Relaxed structures from a DFT study of an adatom of C on free-standing monolayer h-BN

They can include metastable forms and reference structures, such as a clean host or a free molecule. Learned potentials proposed many of the starting structures, and made any amorphous part.

A slab (B81CN81, charge -1, net moment 1 μB), relaxed in r2SCAN+rVV10:
163
Lattice="22.4948 0 0 -11.2474 19.4811 0 0 0 16" pbc="T T F"
N 10.002 18.762 7.192
B 0.005 0.002 7.421
B 7.498 -0.002 7.482
B 9.999 -0.001 7.481
N 2.5 1.443 7.469
N 4.999 1.442 7.479
N 7.499 1.442 7.484
N 9.998 1.442 7.485
N 12.498 1.442 7.493
N 14.997 1.442 7.534
N 0 1.451 7.482
B 1.242 2.162 7.485
B 3.744 2.161 7.476
B 6.246 2.163 7.483
B 8.748 2.163 7.486
B 11.251 2.163 7.489
B 13.754 2.161 7.512
N -1.249 3.617 7.537
N 1.25 3.611 7.499
N 3.749 3.608 7.481
N 6.249 3.607 7.484
N 8.749 3.607 7.487
N 11.248 3.607 7.49
N 13.748 3.607 7.511
B -2.5 4.329 7.548
B -0.003 4.329 7.508
B 2.496 4.327 7.49
B 4.996 4.327 7.484
B 7.498 4.328 7.487
B 9.999 4.329 7.488
B 12.501 4.328 7.497
B 15.003 4.326 7.525
N -2.499 5.778 7.517
N 0.001 5.777 7.497
N 2.5 5.774 7.489
N 4.999 5.772 7.487
N 7.499 5.772 7.488
N 9.999 5.772 7.487
N 12.498 5.772 7.494
N 14.998 5.773 7.509
N 17.497 5.775 7.518
B -3.748 6.494 7.508
B -1.25 6.494 7.5
B 1.248 6.494 7.49
B 3.748 6.493 7.486
B 6.248 6.494 7.488
B 8.749 6.495 7.489
B 11.249 6.494 7.49
B 13.75 6.493 7.498
B 16.249 6.493 7.506
N -3.749 7.939 7.487
N -1.249 7.94 7.486
N 1.25 7.938 7.484
N 3.749 7.937 7.484
N 6.249 7.937 7.488
N 8.749 7.937 7.491
N 11.248 7.937 7.494
N 13.748 7.937 7.494
N 16.247 7.938 7.491
B -4.998 8.658 7.484
B -2.499 8.658 7.482
B 0 8.658 7.481
B 2.499 8.658 7.48
B 4.999 8.659 7.485
B 7.499 8.661 7.491
B 9.999 8.662 7.498
B 12.498 8.66 7.498
B 14.998 8.659 7.492
N -4.998 10.102 7.476
N -2.499 10.102 7.474
N 0 10.102 7.474
N 2.498 10.101 7.473
N 4.998 10.1 7.481
N 7.498 10.101 7.495
N 9.999 10.102 7.513
N 12.499 10.101 7.509
N 14.998 10.101 7.49
B -6.248 10.823 7.484
B -3.749 10.823 7.474
B -1.25 10.823 7.472
B 1.249 10.823 7.47
B 3.749 10.823 7.474
B 6.249 10.826 7.488
B 8.749 10.83 7.513
B 11.248 10.829 7.525
B 13.748 10.825 7.505
N -6.246 12.264 7.487
N -3.748 12.265 7.474
N -1.25 12.265 7.468
N 1.248 12.265 7.463
N 3.746 12.263 7.467
N 6.246 12.264 7.488
N 8.748 12.266 7.535
N 13.75 12.264 7.517
B -7.497 12.988 7.507
B -4.998 12.987 7.482
B -2.499 12.987 7.471
B 0 12.987 7.464
B 2.499 12.987 7.462
B 4.998 12.988 7.474
B 7.498 12.994 7.517
B 12.498 12.993 7.549
N -7.492 14.427 7.517
N -4.996 14.428 7.485
N -2.499 14.429 7.472
N -0.002 14.429 7.461
N 2.495 14.428 7.459
N 4.993 14.426 7.471
N 7.493 14.426 7.529
B -8.748 15.151 7.548
B -6.248 15.151 7.499
B -3.749 15.151 7.479
B -1.25 15.151 7.467
B 1.25 15.151 7.461
B 3.749 15.151 7.465
B 6.249 15.153 7.501
N -8.739 16.59 7.537
N -6.244 16.592 7.495
N -3.747 16.593 7.48
N -1.25 16.594 7.469
N 1.247 16.593 7.465
N 3.743 16.591 7.471
N 6.238 16.589 7.512
B -7.5 17.313 7.507
B -4.999 17.315 7.486
B -2.499 17.315 7.476
B 0.001 17.315 7.471
B 2.5 17.315 7.473
B 5.001 17.315 7.501
N -9.991 18.755 7.482
N -7.494 18.758 7.497
N -4.997 18.758 7.484
N -2.499 18.759 7.479
N -0.001 18.758 7.478
N 2.497 18.758 7.487
N 4.992 18.756 7.53
B -8.754 19.475 7.485
B -6.251 19.478 7.487
B 1.253 19.479 7.486
B 3.755 19.477 7.516
N 17.496 1.445 7.635
B 16.258 2.158 7.576
B 18.76 2.158 7.65
B 21.232 2.164 7.581
N 16.248 3.609 7.555
N 18.747 3.614 7.577
B 17.501 4.326 7.55
N 11.25 12.266 7.555
B 9.998 13 7.576
N 9.999 14.429 7.634
N 12.504 14.427 7.576
B 8.745 15.17 7.607
B 11.25 15.167 7.649
B 7.498 17.316 7.608
B 12.491 17.305 7.581
B 6.263 19.469 7.608
N 19.999 1.467 7.719
N 8.732 16.581 7.656
N 11.27 16.586 7.719
N 7.479 18.751 7.657
B 10.001 17.359 7.864
B 8.787 19.462 7.864
C 9.804 18.647 8.808

A slab (B81CN81, charge -1, net moment 1 μB), relaxed in HSE06:
163
Lattice="22.4557 0 0 -11.2278 19.4472 0 0 0 16" pbc="T T F"
N 9.988 18.731 7.204
B 0.006 0.003 7.446
B 7.484 -0.001 7.537
B 9.981 -0.001 7.526
B 12.478 -0.002 7.511
N 0.001 1.449 7.513
N 2.496 1.441 7.523
N 4.991 1.44 7.541
N 7.486 1.44 7.539
N 9.981 1.44 7.531
N 12.475 1.44 7.519
N 14.97 1.44 7.535
B 1.24 2.159 7.53
B 3.737 2.158 7.537
B 6.235 2.159 7.541
B 8.733 2.16 7.537
B 11.231 2.159 7.525
B 13.729 2.158 7.524
N 1.248 3.606 7.546
N 3.743 3.602 7.543
N 6.238 3.601 7.541
N 8.733 3.601 7.538
N 11.229 3.601 7.525
N 13.724 3.601 7.521
N 16.219 3.603 7.547
B -0.003 4.322 7.544
B 2.492 4.32 7.545
B 4.988 4.32 7.543
B 7.485 4.321 7.54
B 9.982 4.321 7.53
B 12.479 4.32 7.517
B 14.976 4.319 7.522
B 17.47 4.319 7.544
N -2.495 5.769 7.529
N 0 5.767 7.534
N 2.495 5.764 7.544
N 4.99 5.763 7.543
N 7.486 5.762 7.538
N 9.981 5.762 7.524
N 12.476 5.762 7.507
N 14.971 5.763 7.503
N 17.466 5.765 7.511
B -3.742 6.483 7.511
B -1.248 6.483 7.525
B 1.246 6.483 7.536
B 3.741 6.482 7.541
B 6.237 6.483 7.538
B 8.733 6.484 7.528
B 11.23 6.483 7.511
B 13.726 6.482 7.498
B 16.22 6.481 7.497
N -3.742 7.926 7.493
N -1.248 7.926 7.513
N 1.247 7.925 7.529
N 3.742 7.923 7.534
N 6.238 7.923 7.53
N 8.733 7.923 7.521
N 11.229 7.923 7.505
N 13.724 7.923 7.489
N 16.219 7.924 7.482
B -4.989 8.643 7.483
B -2.495 8.644 7.5
B -0.001 8.644 7.518
B 2.494 8.643 7.527
B 4.99 8.644 7.526
B 7.485 8.646 7.521
B 9.981 8.647 7.513
B 12.476 8.645 7.497
B 14.972 8.644 7.483
N -4.989 10.084 7.481
N -2.495 10.085 7.496
N -0.001 10.084 7.512
N 2.494 10.083 7.516
N 4.989 10.083 7.512
N 7.485 10.084 7.512
N 9.981 10.084 7.515
N 12.477 10.084 7.501
N 14.972 10.084 7.482
B -6.237 10.804 7.485
B -3.742 10.804 7.491
B -1.248 10.804 7.504
B 1.247 10.804 7.51
B 3.742 10.804 7.507
B 6.237 10.807 7.506
B 8.733 10.811 7.517
B 11.228 10.81 7.518
B 13.723 10.806 7.497
N -6.235 12.243 7.496
N -3.741 12.244 7.498
N -1.248 12.244 7.504
N 1.245 12.243 7.501
N 3.739 12.242 7.49
N 6.234 12.242 7.493
N 8.732 12.245 7.528
N 11.23 12.245 7.543
N 13.726 12.243 7.512
B -7.484 12.965 7.514
B -4.99 12.964 7.503
B -2.495 12.964 7.505
B -0.001 12.964 7.503
B 2.494 12.964 7.49
B 4.989 12.966 7.484
B 7.485 12.971 7.511
B 12.476 12.97 7.543
N -7.479 14.402 7.533
N -4.987 14.403 7.517
N -2.495 14.404 7.512
N -0.002 14.404 7.501
N 2.49 14.402 7.48
N 4.983 14.401 7.472
N 7.479 14.401 7.517
B -6.237 15.124 7.529
B -3.743 15.125 7.519
B -1.248 15.125 7.51
B 1.247 15.125 7.491
B 3.742 15.125 7.473
B 6.237 15.127 7.493
N -6.233 16.564 7.537
N -3.741 16.565 7.528
N -1.249 16.565 7.515
N 1.244 16.564 7.493
N 3.735 16.562 7.474
N 6.226 16.559 7.501
B -7.487 17.283 7.546
B -4.991 17.285 7.536
B -2.495 17.285 7.525
B 0 17.285 7.508
B 2.495 17.285 7.487
B 4.991 17.285 7.495
N -9.972 18.723 7.513
N -7.481 18.725 7.547
N -4.988 18.726 7.541
N -2.495 18.726 7.53
N -0.001 18.726 7.515
N 2.492 18.725 7.499
N 4.983 18.724 7.522
B -8.738 19.441 7.53
B -6.24 19.445 7.544
B 3.748 19.443 7.518
N 17.465 1.442 7.625
B 16.23 2.154 7.57
B 18.727 2.155 7.647
B 21.195 2.161 7.6
N -1.247 3.611 7.56
N 18.714 3.608 7.576
B -2.496 4.322 7.559
B 9.98 12.978 7.564
N 9.981 14.404 7.621
N 12.482 14.402 7.577
B -8.732 15.125 7.562
B 8.729 15.143 7.594
B 11.23 15.14 7.646
N -8.723 16.561 7.563
N 8.715 16.552 7.646
B 7.484 17.286 7.597
B 12.469 17.275 7.601
N 7.464 18.718 7.647
B 6.251 19.435 7.598
N 19.963 1.465 7.724
N 11.25 16.556 7.724
B 9.981 17.327 7.862
B 8.768 19.427 7.862
C 9.785 18.613 8.796

A slab (B81CN81, charge -2), relaxed in r2SCAN+rVV10:
163
Lattice="22.4948 0 0 -11.2474 19.4811 0 0 0 16" pbc="T T F"
N -9.998 18.759 7.174
B 1.25 10.823 7.449
N 1.25 12.266 7.437
B 0 12.987 7.445
B 2.499 12.987 7.448
N 12.497 1.442 7.528
B 11.244 2.161 7.54
B 13.75 2.161 7.541
N 11.247 3.606 7.544
N 13.748 3.606 7.544
B 12.497 4.327 7.542
N 9.997 5.772 7.549
N 12.497 5.772 7.543
N 14.998 5.772 7.546
B -3.743 6.491 7.549
B 8.744 6.492 7.549
B 11.246 6.494 7.546
B 13.749 6.494 7.544
B 16.251 6.492 7.544
N -3.748 7.938 7.517
N -1.249 7.941 7.507
N 1.25 7.943 7.505
N 3.749 7.941 7.511
N 6.247 7.938 7.524
N 8.747 7.937 7.54
N 13.747 7.937 7.548
N 16.248 7.937 7.533
B -4.997 8.659 7.52
B -2.498 8.658 7.498
B 0.001 8.658 7.488
B 2.499 8.658 7.49
B 4.997 8.658 7.505
B 7.496 8.659 7.528
B 14.998 8.663 7.545
N -4.997 10.101 7.515
N -2.498 10.102 7.476
N 0.001 10.103 7.456
N 2.499 10.103 7.459
N 4.997 10.102 7.484
N 7.496 10.101 7.525
B -6.248 10.829 7.547
B -3.748 10.824 7.496
B -1.249 10.823 7.46
B 3.749 10.823 7.465
B 6.248 10.824 7.506
N -3.745 12.264 7.501
N -1.247 12.265 7.452
N 3.747 12.265 7.458
N 6.244 12.264 7.512
B -4.998 12.99 7.55
B -2.499 12.988 7.481
B 4.998 12.988 7.49
N -2.494 14.427 7.495
N 0.002 14.428 7.451
N 2.498 14.428 7.454
N 4.993 14.427 7.504
B -3.749 15.152 7.55
B -1.25 15.151 7.479
B 1.25 15.151 7.457
B 3.749 15.151 7.485
N -1.246 16.592 7.497
N 1.25 16.593 7.472
N 3.745 16.592 7.503
B -2.502 17.314 7.545
B -0.001 17.315 7.491
B 2.5 17.315 7.494
N 0.001 18.758 7.509
N 2.499 18.757 7.511
B -1.255 19.477 7.541
B 1.25 19.478 7.514
B 3.754 19.477 7.545
N 7.498 1.44 7.628
N 9.997 1.441 7.552
N 14.997 1.441 7.555
N 17.497 1.44 7.632
B 8.737 2.158 7.585
B 16.257 2.158 7.587
N 6.246 3.608 7.634
N 8.746 3.606 7.577
N 16.248 3.606 7.577
N 18.748 3.608 7.633
B -2.487 4.322 7.632
B 4.987 4.322 7.634
B 7.488 4.323 7.591
B 9.992 4.326 7.556
B 15.002 4.326 7.554
B 17.507 4.322 7.589
N -2.498 5.776 7.575
N 0 5.783 7.589
N 2.5 5.783 7.59
N 4.998 5.776 7.579
N 7.497 5.772 7.563
N 17.498 5.772 7.558
B -1.246 6.493 7.556
B 1.25 6.494 7.561
B 3.746 6.493 7.56
B 6.243 6.491 7.555
N 11.247 7.937 7.551
B 9.997 8.663 7.551
B 12.497 8.664 7.559
N 9.997 10.102 7.565
N 12.497 10.103 7.582
N 14.998 10.102 7.558
B 8.748 10.829 7.557
B 11.248 10.835 7.595
B 13.747 10.835 7.591
N -6.244 12.265 7.571
N 8.744 12.265 7.581
N 11.246 12.267 7.638
N 13.749 12.267 7.634
B -7.498 13.001 7.629
B 7.497 12.99 7.561
B 9.998 13.001 7.637
N -4.989 14.425 7.579
N 7.489 14.425 7.591
B 6.248 15.152 7.56
N -3.74 16.589 7.577
N 6.239 16.589 7.587
B 5.001 17.314 7.553
N -2.497 18.756 7.565
N 4.996 18.756 7.571
B -3.761 19.474 7.624
B 6.261 19.474 7.63
N 4.999 1.443 7.748
B 6.227 2.152 7.672
B 18.767 2.152 7.674
N -1.248 3.616 7.687
N 1.25 3.628 7.712
N 3.747 3.616 7.687
B 0.004 4.328 7.664
B 2.496 4.328 7.665
B 12.497 13.012 7.677
N -7.49 14.427 7.681
N 9.989 14.427 7.689
B -6.248 15.155 7.656
B 8.747 15.155 7.666
N -6.231 16.585 7.704
N 8.731 16.585 7.713
B -5.002 17.314 7.654
B 7.501 17.314 7.663
N -4.992 18.753 7.677
N 7.492 18.753 7.685
N 19.995 1.443 7.751
B -1.22 2.148 7.768
B 3.719 2.148 7.767
B 1.25 2.162 7.814
N 12.497 14.43 7.751
B -8.747 15.186 7.765
B 11.246 15.186 7.769
B -7.5 17.318 7.809
B 10 17.318 7.815
B -6.277 19.463 7.762
B 8.777 19.463 7.768
N 0.003 1.464 7.856
N 2.497 1.464 7.855
N -8.728 16.587 7.852
N 11.227 16.587 7.856
N -7.481 18.746 7.851
N 9.981 18.746 7.857
B -9.997 17.417 7.982
B -11.16 19.43 7.984
B -8.835 19.43 7.982
C -9.996 18.759 8.826

A slab (B81CN81, charge -2), relaxed in HSE06:
163
Lattice="22.4557 0 0 -11.2278 19.4472 0 0 0 16" pbc="T T F"
N -9.979 18.727 7.182
N -2.493 10.085 7.55
N 0.001 10.086 7.531
N 2.495 10.086 7.532
B -1.247 10.804 7.535
B 1.248 10.804 7.525
B 3.742 10.804 7.537
N -1.245 12.244 7.531
N 1.248 12.244 7.517
N 3.74 12.244 7.532
B 0 12.965 7.525
B 2.495 12.964 7.525
N 0.002 14.403 7.531
N 2.493 14.403 7.531
B 1.248 15.125 7.536
N 9.98 1.439 7.623
N 12.475 1.439 7.605
N 14.971 1.439 7.62
B 8.722 2.155 7.648
B 11.225 2.157 7.615
B 13.726 2.157 7.614
B 16.229 2.155 7.643
N 8.731 3.6 7.642
N 11.227 3.6 7.62
N 13.724 3.6 7.618
N 16.22 3.6 7.637
B 7.475 4.315 7.649
B 9.975 4.318 7.628
B 12.475 4.32 7.618
B 14.976 4.318 7.624
B 17.476 4.315 7.643
N -2.494 5.766 7.624
N 0 5.773 7.629
N 2.495 5.773 7.631
N 4.989 5.766 7.629
N 7.484 5.763 7.626
N 9.979 5.762 7.622
N 12.475 5.762 7.619
N 14.971 5.762 7.618
N 17.467 5.763 7.62
B -3.737 6.48 7.608
B -1.245 6.482 7.607
B 1.248 6.483 7.608
B 3.74 6.482 7.61
B 6.232 6.48 7.614
B 8.728 6.481 7.618
B 11.226 6.483 7.62
B 13.725 6.483 7.618
B 16.222 6.481 7.613
N -3.741 7.925 7.584
N -1.247 7.928 7.57
N 1.248 7.93 7.566
N 3.742 7.928 7.573
N 6.237 7.925 7.589
N 8.732 7.923 7.608
N 11.227 7.924 7.621
N 13.723 7.924 7.619
N 16.219 7.923 7.603
B -4.988 8.644 7.589
B -2.493 8.643 7.566
B 0.001 8.644 7.554
B 2.495 8.644 7.556
B 4.989 8.643 7.571
B 7.483 8.644 7.594
B 9.979 8.648 7.617
B 12.475 8.649 7.626
B 14.972 8.648 7.613
N -4.988 10.084 7.584
N 4.988 10.085 7.553
N 7.483 10.084 7.588
N 9.979 10.085 7.624
N 12.475 10.085 7.64
N 14.972 10.085 7.621
B -6.237 10.81 7.609
B -3.742 10.805 7.566
B 6.237 10.805 7.569
B 8.732 10.81 7.612
B 11.228 10.816 7.646
B 13.723 10.816 7.645
N -6.233 12.243 7.624
N -3.738 12.242 7.569
N 6.233 12.242 7.571
N 8.728 12.243 7.626
B -4.989 12.967 7.607
B -2.494 12.965 7.553
B 4.989 12.965 7.554
B 7.484 12.967 7.608
N -4.98 14.399 7.629
N -2.489 14.402 7.565
N 4.984 14.402 7.564
N 7.475 14.399 7.628
B -3.742 15.125 7.607
B -1.247 15.125 7.554
B 3.742 15.125 7.554
B 6.237 15.125 7.606
N -3.732 16.56 7.63
N -1.243 16.563 7.571
N 1.248 16.564 7.551
N 3.738 16.563 7.57
N 6.228 16.56 7.627
B -2.497 17.284 7.608
B -0.001 17.285 7.568
B 2.496 17.285 7.567
B 4.992 17.284 7.606
N -2.492 18.724 7.627
N 0.001 18.725 7.586
N 2.494 18.725 7.585
N 4.987 18.724 7.624
B -1.252 19.444 7.611
B 1.248 19.445 7.591
B 3.747 19.444 7.609
N 7.485 1.438 7.678
N 17.466 1.438 7.672
B 6.217 2.149 7.711
B 18.734 2.148 7.704
N -1.246 3.61 7.707
N 1.248 3.622 7.729
N 3.741 3.61 7.713
N 6.236 3.602 7.679
N 18.715 3.602 7.672
B -2.483 4.315 7.668
B 0.004 4.32 7.689
B 2.492 4.32 7.692
B 4.978 4.315 7.674
N 11.226 12.246 7.676
N 13.725 12.246 7.675
B -7.485 12.978 7.67
B 9.98 12.978 7.671
B 12.475 12.989 7.708
N -7.476 14.402 7.71
N 9.972 14.402 7.709
B -6.237 15.129 7.691
B 8.732 15.129 7.689
N -6.22 16.556 7.73
N 8.715 16.556 7.726
B -4.993 17.284 7.692
B 7.488 17.284 7.687
N -4.983 18.721 7.712
N 7.478 18.721 7.706
B -3.754 19.44 7.673
B 6.249 19.44 7.668
N 4.99 1.44 7.771
N 19.961 1.44 7.764
B -1.217 2.145 7.778
B 3.713 2.145 7.783
B 1.248 2.158 7.82
N 12.475 14.405 7.768
B -8.731 15.159 7.782
B 11.227 15.16 7.78
B -7.487 17.287 7.822
B 9.982 17.287 7.818
B -6.266 19.429 7.784
B 8.762 19.429 7.777
N 0.003 1.462 7.856
N 2.492 1.462 7.859
N -8.712 16.558 7.859
N 11.208 16.558 7.856
N -7.468 18.713 7.86
N 9.963 18.713 7.855
B -9.98 17.388 7.981
B -11.14 19.396 7.98
B -8.821 19.397 7.982
C -9.981 18.727 8.818

A slab (B81CN81, charge +2), relaxed in HSE06:
163
Lattice="22.4557 0 0 -11.2278 19.4472 0 0 0 16" pbc="T T F"
B 9.989 0.006 6.948
B 12.475 0.005 6.927
N 9.982 1.444 6.926
N 12.475 1.444 6.907
N 14.967 1.444 6.932
B 8.745 2.169 6.943
B 11.231 2.166 6.903
B 13.718 2.166 6.906
N 8.735 3.605 6.921
N 11.228 3.604 6.887
N 13.721 3.604 6.889
N 16.214 3.605 6.926
B 7.497 4.331 6.942
B 9.986 4.326 6.895
B 12.475 4.325 6.879
B 14.964 4.326 6.897
B 17.453 4.331 6.946
N 7.487 5.765 6.925
N 9.981 5.764 6.886
N 12.475 5.763 6.873
N 14.968 5.764 6.886
N 17.462 5.765 6.925
B 6.245 6.49 6.946
B 8.737 6.485 6.902
B 11.229 6.482 6.878
B 13.721 6.482 6.877
B 16.212 6.485 6.9
B 18.704 6.49 6.945
N -3.745 7.925 6.933
N 6.239 7.925 6.938
N 8.733 7.924 6.905
N 11.228 7.923 6.885
N 13.722 7.923 6.883
N 16.216 7.924 6.9
B -2.499 8.647 6.95
B 7.487 8.643 6.925
B 9.981 8.639 6.902
B 12.475 8.637 6.892
B 14.968 8.639 6.897
B 17.462 8.643 6.919
N -4.991 10.083 6.932
N -2.497 10.085 6.95
N 7.485 10.083 6.94
N 9.98 10.082 6.925
N 12.475 10.081 6.918
N 14.97 10.082 6.919
B -3.743 10.802 6.95
B 8.731 10.794 6.949
B 11.227 10.79 6.941
B 13.723 10.79 6.938
B 16.219 10.794 6.941
N 0.001 18.73 6.939
N 2.493 18.73 6.943
B 7.507 0.01 7.025
B 14.961 0.006 6.955
B 17.442 0.01 7.037
N 7.49 1.445 6.996
N 17.459 1.445 7.007
B 6.261 2.177 7.034
B 16.205 2.169 6.951
B 18.688 2.177 7.044
N 6.242 3.607 6.994
N 18.707 3.607 7
B 5.008 4.34 7.02
B 19.942 4.34 7.024
N -2.5 5.768 6.984
N -0.002 5.765 7.043
N 2.496 5.765 7.042
N 4.993 5.768 6.984
B -1.255 6.493 6.998
B 1.247 6.494 7.027
B 3.749 6.493 6.998
N -1.249 7.925 6.971
N 1.247 7.924 6.992
N 3.743 7.925 6.974
B -0.002 8.649 6.976
B 2.496 8.649 6.978
B 4.993 8.647 6.954
N -0.001 10.085 6.966
N 2.495 10.085 6.968
N 4.99 10.085 6.957
B -1.248 10.806 6.96
B 1.247 10.807 6.967
B 3.742 10.806 6.965
B 6.237 10.802 6.958
N -6.237 12.24 6.981
N -3.744 12.246 6.973
N -1.249 12.247 6.967
N 1.247 12.247 6.967
N 3.743 12.247 6.973
N 6.238 12.246 6.983
N 8.731 12.24 6.992
N 11.227 12.239 6.995
N 13.723 12.239 6.991
B 9.973 12.94 7.027
B 12.475 12.935 7.033
B 14.976 12.94 7.019
B -4.987 12.956 6.999
B -2.493 12.964 6.978
B 0 12.967 6.968
B 2.494 12.967 6.971
B 4.987 12.964 6.987
B 7.48 12.956 7.011
N -4.991 14.406 7.049
N -2.497 14.408 6.996
N -0.001 14.408 6.969
N 2.495 14.408 6.973
N 4.991 14.408 7.006
B -3.735 15.123 7.034
B -1.244 15.127 6.981
B 1.247 15.128 6.966
B 3.738 15.127 6.988
B 6.229 15.123 7.046
N -1.248 16.569 6.977
N 1.247 16.569 6.958
N 3.742 16.569 6.985
B -2.485 17.29 7.004
B 0.002 17.29 6.956
B 2.491 17.29 6.96
B 4.979 17.29 7.014
N -2.491 18.731 6.988
N 4.985 18.731 6.999
N 4.999 1.448 7.13
N 19.951 1.448 7.141
N -1.255 3.614 7.101
N 3.749 3.614 7.096
B -0.01 4.344 7.109
B 2.504 4.344 7.107
N -7.479 14.394 7.101
N 7.485 14.406 7.062
N 9.973 14.393 7.111
N 12.475 14.395 7.133
B -6.225 15.109 7.118
B 8.719 15.109 7.13
N -3.742 16.569 7.051
N 6.236 16.569 7.064
B -4.968 17.287 7.119
B 7.462 17.287 7.133
N -4.98 18.73 7.105
N 7.473 18.73 7.119
B 5.043 0.019 7.182
B 19.906 0.02 7.195
B 3.784 2.203 7.175
B 21.166 2.203 7.183
N 1.247 3.609 7.179
B 11.212 15.065 7.189
B 13.738 15.066 7.184
N -6.235 16.566 7.197
N 8.729 16.566 7.21
N -0.01 1.47 7.348
N 2.504 1.47 7.341
B 1.248 2.209 7.304
B -7.444 17.269 7.327
B 9.938 17.268 7.338
N -8.712 16.541 7.372
N 11.207 16.541 7.378
N -7.461 18.726 7.357
N 9.955 18.726 7.37
B 2.675 0.112 7.464
B 22.273 0.114 7.471
B 12.476 17.045 7.491
N -9.976 18.771 7.933
C -9.994 18.49 9.127

A slab (B81CN81, charge +2), relaxed in HSE06:
163
Lattice="22.4557 0 0 -11.2278 19.4472 0 0 0 16" pbc="T T F"
B 9.988 0.005 6.92
B 12.474 0.004 6.892
B 14.959 0.005 6.917
N 9.982 1.443 6.902
N 12.474 1.443 6.876
N 14.966 1.443 6.898
B 8.744 2.168 6.924
B 11.23 2.166 6.877
B 13.717 2.166 6.875
B 16.203 2.169 6.918
N 8.735 3.604 6.903
N 11.228 3.603 6.863
N 13.721 3.603 6.861
N 16.213 3.604 6.896
B 7.496 4.33 6.926
B 9.985 4.326 6.874
B 12.474 4.325 6.855
B 14.963 4.326 6.869
B 17.452 4.33 6.918
N 7.487 5.764 6.905
N 9.981 5.763 6.865
N 12.474 5.763 6.85
N 14.968 5.763 6.861
N 17.461 5.764 6.897
B 6.245 6.489 6.923
B 8.737 6.485 6.88
B 11.228 6.482 6.857
B 13.72 6.482 6.855
B 16.211 6.485 6.874
B 18.703 6.49 6.916
N -3.746 7.924 6.903
N -1.25 7.923 6.938
N 3.743 7.923 6.942
N 6.239 7.924 6.909
N 8.733 7.923 6.881
N 11.227 7.922 6.866
N 13.721 7.922 6.864
N 16.215 7.923 6.876
B -2.499 8.646 6.915
B -0.002 8.647 6.938
B 2.496 8.647 6.94
B 4.992 8.646 6.92
B 7.487 8.642 6.897
B 9.981 8.639 6.881
B 12.474 8.637 6.875
B 14.968 8.639 6.877
B 17.461 8.643 6.891
N -4.992 10.083 6.905
N -2.497 10.084 6.911
N -0.001 10.083 6.92
N 2.495 10.084 6.922
N 4.99 10.084 6.916
N 7.485 10.083 6.91
N 9.98 10.081 6.907
N 12.474 10.081 6.905
N 14.969 10.081 6.903
B -3.744 10.801 6.916
B -1.249 10.805 6.916
B 1.247 10.805 6.918
B 3.742 10.804 6.919
B 6.237 10.801 6.921
B 8.731 10.795 6.925
B 11.226 10.79 6.928
B 13.722 10.79 6.926
B 16.218 10.795 6.921
N -3.744 12.244 6.939
N -1.249 12.245 6.92
N 1.247 12.245 6.914
N 3.743 12.245 6.922
N 6.238 12.244 6.943
B -2.494 12.963 6.938
B 0 12.965 6.917
B 2.494 12.965 6.918
B 4.987 12.963 6.941
N -0.001 14.407 6.92
N 2.495 14.407 6.921
B -1.245 15.126 6.938
B 1.247 15.127 6.916
B 3.738 15.126 6.94
N -1.248 16.568 6.939
N 1.247 16.568 6.912
N 3.741 16.568 6.939
B 0.002 17.289 6.916
B 2.491 17.289 6.916
N 0 18.729 6.905
N 2.493 18.729 6.903
B 7.508 0.008 7.006
B 17.44 0.008 7.002
N 7.49 1.444 6.98
N 17.458 1.444 6.974
B 6.262 2.176 7.023
B 18.686 2.177 7.016
N 6.242 3.606 6.982
N 18.706 3.606 6.974
B 5.008 4.339 7.009
B 19.94 4.34 7.001
N -2.5 5.767 6.959
N -0.002 5.763 7.025
N 2.496 5.763 7.027
N 4.993 5.766 6.966
B -1.255 6.492 6.972
B 1.247 6.492 7.005
B 3.748 6.491 6.976
N 1.247 7.922 6.958
N -6.238 12.24 6.963
N 8.731 12.24 6.969
N 11.226 12.239 6.985
N 13.722 12.239 6.983
B 9.974 12.941 7.012
B 12.474 12.937 7.026
B 14.975 12.941 7.008
B -4.987 12.956 6.974
B 7.481 12.956 6.979
N -4.991 14.404 7.024
N -2.497 14.407 6.957
N 4.99 14.407 6.96
N 7.485 14.405 7.03
B -3.735 15.122 7.003
B 6.229 15.121 7.007
N -3.742 16.568 7.023
N 6.236 16.568 7.027
B -2.486 17.289 6.973
B 4.978 17.289 6.973
N -2.491 18.729 6.962
N 4.984 18.729 6.96
N 4.999 1.447 7.124
N 19.949 1.447 7.119
N -1.256 3.614 7.087
N 3.749 3.612 7.093
B -0.011 4.343 7.101
B 2.504 4.343 7.103
N -7.481 14.395 7.091
N 9.974 14.395 7.097
N 12.474 14.395 7.127
B -6.225 15.108 7.099
B 8.719 15.107 7.106
B -4.968 17.285 7.098
B 7.461 17.285 7.103
N -4.978 18.729 7.089
N 7.47 18.729 7.089
B 5.046 0.017 7.172
B 19.9 0.018 7.173
B 3.784 2.201 7.175
B 21.162 2.204 7.172
N 1.247 3.606 7.184
B 11.214 15.07 7.178
B 13.736 15.069 7.174
N -6.234 16.564 7.176
N 8.728 16.565 7.186
B 1.248 2.208 7.319
N -8.715 16.544 7.349
B -7.446 17.264 7.308
B 9.94 17.262 7.32
N -7.457 18.723 7.348
N -0.013 1.471 7.361
N 2.505 1.467 7.356
N 11.21 16.545 7.357
N 9.947 18.723 7.362
B 2.686 0.109 7.466
B 22.249 0.119 7.476
B 12.477 17.068 7.467
N -9.963 18.715 7.933
C -10.083 18.798 9.15
